Relaxed point defects in MoWSeS3 (Pnma)

Each is one defect in a periodic cell, named by the atoms that it adds and removes. Nearby atoms may have rearranged, and its site needn't be the most stable one. Unless it was free, the lattice is the bulk crystal's, which may come from another functional.

One interstitial H atom (HMo12S36Se12W12, charge -1), loosely relaxed in r2SCAN+rVV10:
73
Lattice="0 -9.6189 0 -11.0873 0 0 0 0 -12.6861" pbc="T T T"
H -1.731 -2.394 -12.314
Se -3.059 -2.405 -11.4
Se -3.204 -8.813 -11.266
Se -3.203 -5.618 -11.267
S -6.005 -7.217 -11.079
S -0.386 -7.217 -11.073
S -5.981 -3.98 -11.064
S -0.379 -4.013 -11.078
S -5.983 -0.833 -11.06
S -0.382 -0.803 -11.08
S -8.734 -8.821 -11.011
S -8.735 -5.611 -11.01
S -8.731 -2.406 -11.003
W -2.247 -7.216 -9.563
W -2.243 -3.993 -9.585
W -2.244 -0.817 -9.584
Mo -10.606 -8.817 -9.49
Mo -5.074 -8.823 -9.547
W -7.796 -7.215 -9.488
Mo -10.606 -5.615 -9.491
Mo -5.076 -5.606 -9.549
W -7.792 -4.012 -9.482
Mo -10.61 -2.405 -9.503
Mo -5.093 -2.408 -9.456
W -7.794 -0.799 -9.48
S -3.196 -5.608 -8.051
S -3.196 -8.82 -8.049
S -5.935 -7.215 -7.975
S -0.465 -7.216 -7.963
S -0.468 -4.007 -7.971
S -3.184 -2.406 -8.042
S -0.468 -0.807 -7.969
S -5.951 -4.033 -7.944
S -5.951 -0.78 -7.943
Se -8.743 -8.813 -7.777
Se -8.743 -5.613 -7.78
Se -8.745 -2.405 -7.781
Se -2.334 -7.217 -4.926
Se -2.333 -4.011 -4.923
Se -2.333 -0.805 -4.923
S -10.611 -8.82 -4.735
S -5.142 -8.82 -4.726
S -7.878 -7.218 -4.662
S -10.612 -5.613 -4.736
S -5.14 -5.615 -4.727
S -7.878 -4.009 -4.662
S -10.613 -2.407 -4.736
S -5.139 -2.406 -4.727
S -7.878 -0.806 -4.662
W -3.282 -8.818 -3.219
Mo -0.464 -7.216 -3.205
W -3.28 -5.616 -3.218
Mo -6.006 -4.011 -3.151
Mo -0.463 -4.008 -3.203
W -3.278 -2.408 -3.213
Mo -0.464 -0.806 -3.203
W -8.82 -8.821 -3.14
Mo -6.008 -7.217 -3.149
W -8.822 -5.613 -3.142
W -8.826 -2.407 -3.141
Mo -6.008 -0.805 -3.149
S -2.335 -7.217 -1.694
S -2.336 -4.014 -1.695
S -2.337 -0.799 -1.698
S -10.683 -8.818 -1.629
S -5.067 -8.82 -1.617
S -10.682 -5.613 -1.63
S -5.067 -5.613 -1.618
S -10.691 -2.406 -1.623
S -5.07 -2.408 -1.621
Se -7.877 -7.216 -1.431
Se -7.877 -4.01 -1.431
Se -7.877 -0.806 -1.429

One interstitial H atom (HMo24S72Se24W24, charge +1), relaxed in r2SCAN+rVV10:
145
Lattice="-11.0873 -9.6189 0 11.0873 -9.6189 0 0 -9.6189 12.6861" pbc="T T T"
Se -3.208 -15.23 1.425
Se -3.208 -12.025 1.424
Se 7.879 -12.026 1.425
Se -3.208 -8.819 1.424
Se 7.88 -8.819 1.425
Se -3.208 -5.613 1.424
S -0.406 -20.041 1.615
S -0.406 -16.834 1.615
S -6.015 -13.628 1.602
S -0.406 -13.628 1.615
S 5.072 -13.628 1.602
S -6.015 -10.421 1.603
S -0.406 -10.422 1.615
S 5.072 -10.422 1.602
S -6.015 -7.216 1.603
S -0.406 -7.215 1.615
S 5.072 -7.215 1.602
S -0.406 -4.009 1.615
S 2.334 -18.437 1.673
S 2.334 -15.231 1.673
S -8.754 -12.024 1.673
S 2.334 -12.025 1.672
S 2.334 -8.818 1.672
S 2.334 -5.612 1.672
W -2.263 -16.834 3.132
Mo -5.079 -15.231 3.136
Mo 6.008 -15.231 3.136
W -2.263 -13.628 3.132
W 8.825 -13.628 3.132
Mo -5.079 -12.025 3.136
Mo 6.008 -12.025 3.136
W -2.263 -10.422 3.132
W 8.824 -10.422 3.132
Mo -5.079 -8.818 3.137
Mo 6.008 -8.818 3.136
W -2.263 -7.216 3.132
Mo 0.465 -18.437 3.188
W 3.281 -16.834 3.193
Mo 0.465 -15.231 3.189
W -7.807 -13.628 3.193
W 3.281 -13.628 3.193
Mo -10.622 -12.025 3.189
Mo 0.465 -12.025 3.188
W -7.807 -10.421 3.193
W 3.281 -10.422 3.192
Mo 0.465 -8.818 3.188
W 3.281 -7.215 3.192
Mo 0.465 -5.612 3.188
S -0.472 -20.041 4.722
S -3.21 -18.438 4.652
S -5.95 -16.834 4.709
S -0.472 -16.834 4.722
S 5.137 -16.834 4.71
S -3.21 -15.231 4.652
S 7.877 -15.231 4.652
S -5.95 -13.628 4.709
S -0.471 -13.628 4.722
S 5.137 -13.628 4.71
S -3.21 -12.025 4.652
S 7.877 -12.025 4.652
S -5.95 -10.422 4.71
S -0.471 -10.422 4.722
S 5.137 -10.422 4.709
S -3.21 -8.819 4.652
S -0.471 -7.216 4.722
S -0.471 -4.009 4.722
Se 2.336 -18.438 4.901
Se -8.751 -15.231 4.9
Se 2.336 -15.231 4.901
Se -8.751 -12.025 4.901
Se 2.336 -12.025 4.9
Se 2.337 -8.819 4.9
Se 8.731 -16.809 7.742
Se -2.357 -10.459 7.743
Se -2.333 -20.043 7.761
Se -2.333 -16.844 7.762
Se -2.337 -13.645 7.76
Se 8.75 -13.623 7.759
S 0.472 -21.651 7.944
S 0.474 -18.444 7.945
S -10.614 -15.236 7.938
S 0.472 -15.235 7.945
S 0.472 -12.031 7.939
S 0.51 -8.825 7.923
S 3.212 -20.049 8.017
S -5.134 -18.443 7.956
S 5.947 -18.444 7.951
S -7.868 -16.839 8.012
S 3.212 -16.838 8.016
S -5.135 -15.242 7.955
S 5.941 -15.227 7.954
S -7.879 -13.64 8.015
S 3.207 -13.627 8.015
S -5.146 -12.041 7.954
S 5.951 -12.026 7.955
S 3.219 -10.428 8.012
H -1.424 -8.826 9.389
Mo -0.467 -23.258 9.477
W 2.264 -21.653 9.536
W -3.28 -21.645 9.473
Mo -6.006 -20.046 9.532
Mo -0.464 -20.048 9.478
Mo 5.085 -20.05 9.53
W -8.805 -18.442 9.534
W -3.279 -18.444 9.474
W 2.266 -18.443 9.536
W 7.791 -18.443 9.472
Mo -6.006 -16.841 9.532
Mo -0.464 -16.839 9.478
Mo 5.085 -16.837 9.53
Mo 10.627 -16.829 9.476
W -8.826 -15.243 9.536
W -3.28 -15.243 9.473
W 2.264 -15.233 9.536
W 7.796 -15.223 9.47
Mo -6.011 -13.642 9.531
Mo -0.466 -13.629 9.477
Mo 5.076 -13.626 9.531
W -3.291 -12.046 9.471
W 2.261 -12.024 9.536
Mo -0.46 -10.439 9.477
S -2.336 -23.246 10.994
S -2.331 -20.045 10.996
S -2.331 -16.843 10.996
S 8.737 -16.811 11.01
S -2.335 -13.642 10.995
S -2.351 -10.458 11.01
S 0.406 -24.856 11.057
S 0.406 -21.652 11.051
S 6.009 -21.659 11.066
S -5.069 -21.646 11.067
S -5.067 -18.443 11.067
S 0.408 -18.444 11.051
S 6.012 -18.443 11.069
S -5.069 -15.241 11.067
S 0.406 -15.235 11.051
S 6.009 -15.228 11.065
S 0.406 -12.031 11.057
S 0.438 -8.824 11.067
Se 3.205 -23.257 11.247
Se -7.872 -20.047 11.249
Se 3.209 -20.049 11.245
Se -7.872 -16.839 11.249
Se 3.21 -16.838 11.245
Se 3.205 -13.629 11.247

One interstitial H atom (HMo24S72Se24W24, atomic moments summing to 0.9 μB), relaxed in r2SCAN+rVV10:
145
Lattice="-11.0873 -9.6189 0 11.0873 -9.6189 0 0 -9.6189 12.6861" pbc="T T T"
Se -3.204 -15.227 1.431
Se -3.213 -12.019 1.431
Se 7.875 -12.024 1.431
Se -3.22 -8.814 1.431
Se 7.884 -8.816 1.432
Se -3.22 -5.61 1.431
S -0.416 -20.067 1.6
S -0.41 -16.831 1.617
S -6.016 -13.629 1.61
S -0.42 -13.589 1.597
S 5.069 -13.618 1.61
S -6.016 -10.427 1.61
S -0.415 -10.408 1.623
S 5.07 -10.416 1.61
S -6.03 -7.212 1.608
S -0.416 -7.211 1.622
S 5.073 -7.213 1.611
S -0.413 -4.013 1.623
S 2.349 -15.195 1.662
S -8.756 -12.037 1.681
S 2.329 -12.008 1.681
S -8.734 -8.855 1.658
S 2.329 -8.811 1.68
S 2.329 -5.614 1.68
W -2.267 -16.831 3.14
Mo -5.076 -15.227 3.144
Mo 5.995 -15.229 3.144
W -2.261 -13.616 3.139
W 8.818 -13.63 3.14
Mo -5.082 -12.025 3.145
Mo 6.006 -12.019 3.145
W -2.271 -10.412 3.14
W 8.829 -10.426 3.139
Mo -5.093 -8.814 3.145
Mo 6.011 -8.817 3.144
W -2.274 -7.212 3.139
Mo 0.462 -18.519 3.195
H 1.365 -16.839 3.248
W 3.272 -16.837 3.199
Mo 0.449 -15.134 3.194
W -7.807 -13.635 3.202
W 3.279 -13.604 3.203
Mo -10.628 -12.031 3.197
Mo 0.456 -12.01 3.197
W -7.805 -10.441 3.203
W 3.279 -10.409 3.202
Mo 0.459 -8.809 3.196
W 3.281 -7.213 3.201
Mo 0.46 -5.614 3.196
S -3.207 -18.435 4.658
S -5.948 -16.832 4.716
S -0.479 -16.831 4.738
S 5.12 -16.831 4.719
S -3.207 -15.227 4.658
S 7.865 -15.229 4.66
S -5.95 -13.629 4.719
S 5.135 -13.619 4.72
S -3.215 -12.018 4.66
S 7.873 -12.024 4.66
S -5.949 -10.426 4.721
S -0.48 -10.408 4.731
S 5.136 -10.416 4.719
S -3.223 -8.813 4.66
S -0.482 -7.211 4.73
S -0.479 -4.014 4.731
S -0.483 -20.066 4.753
S -0.488 -13.59 4.756
Se 2.358 -18.469 4.933
Se -8.756 -15.234 4.91
Se 2.353 -15.2 4.93
Se -8.753 -12.039 4.913
Se 2.332 -12.007 4.913
Se 2.331 -8.811 4.911
Se -2.338 -20.039 7.774
Se -2.338 -16.833 7.775
Se 8.749 -16.833 7.776
Se -2.338 -13.627 7.775
Se 8.75 -13.626 7.776
Se -2.338 -10.421 7.776
S 0.47 -24.848 7.955
S 0.47 -21.643 7.956
S 3.209 -20.04 8.027
S -5.139 -18.436 7.968
S 0.47 -18.436 7.956
S 5.948 -18.436 7.969
S -7.88 -16.833 8.026
S 3.208 -16.833 8.027
S -5.139 -15.23 7.969
S 0.47 -15.23 7.956
S 5.948 -15.23 7.969
S -7.879 -13.627 8.026
S 3.209 -13.626 8.026
S -5.139 -12.024 7.968
S 0.47 -12.024 7.956
S 5.948 -12.024 7.968
S 3.208 -10.421 8.026
S 0.47 -8.818 7.956
Mo -0.467 -23.246 9.49
W -3.282 -21.642 9.485
W 2.261 -21.642 9.547
Mo -6.01 -20.04 9.542
Mo -0.467 -20.039 9.489
Mo 5.077 -20.04 9.543
W -8.826 -18.437 9.546
W -3.282 -18.437 9.485
W 2.261 -18.437 9.547
W 7.805 -18.437 9.485
Mo -6.011 -16.833 9.542
Mo -0.467 -16.833 9.49
Mo 5.077 -16.833 9.542
Mo 10.62 -16.833 9.489
W -8.827 -15.229 9.547
W -3.282 -15.23 9.485
W 2.261 -15.229 9.547
W 7.805 -15.23 9.485
Mo -6.01 -13.627 9.542
Mo -0.467 -13.627 9.489
Mo 5.077 -13.627 9.542
W -3.282 -12.024 9.485
W 2.261 -12.024 9.547
Mo -0.467 -10.421 9.49
S -2.336 -23.246 11.005
S -2.335 -20.04 11.006
S -2.336 -16.833 11.005
S 8.752 -16.833 11.005
S -2.335 -13.627 11.006
S -2.335 -10.421 11.006
S 0.404 -24.849 11.063
S -5.073 -21.643 11.076
S 0.404 -21.642 11.063
S 6.014 -21.643 11.076
S -5.074 -18.437 11.075
S 0.404 -18.436 11.063
S 6.014 -18.436 11.076
S -5.074 -15.23 11.075
S 0.404 -15.23 11.063
S 6.014 -15.23 11.076
S 0.404 -12.024 11.063
S 0.404 -8.817 11.063
Se 3.206 -23.245 11.255
Se -7.881 -20.04 11.255
Se 3.206 -20.04 11.256
Se -7.883 -16.833 11.255
Se 3.206 -16.833 11.256
Se 3.206 -13.627 11.256
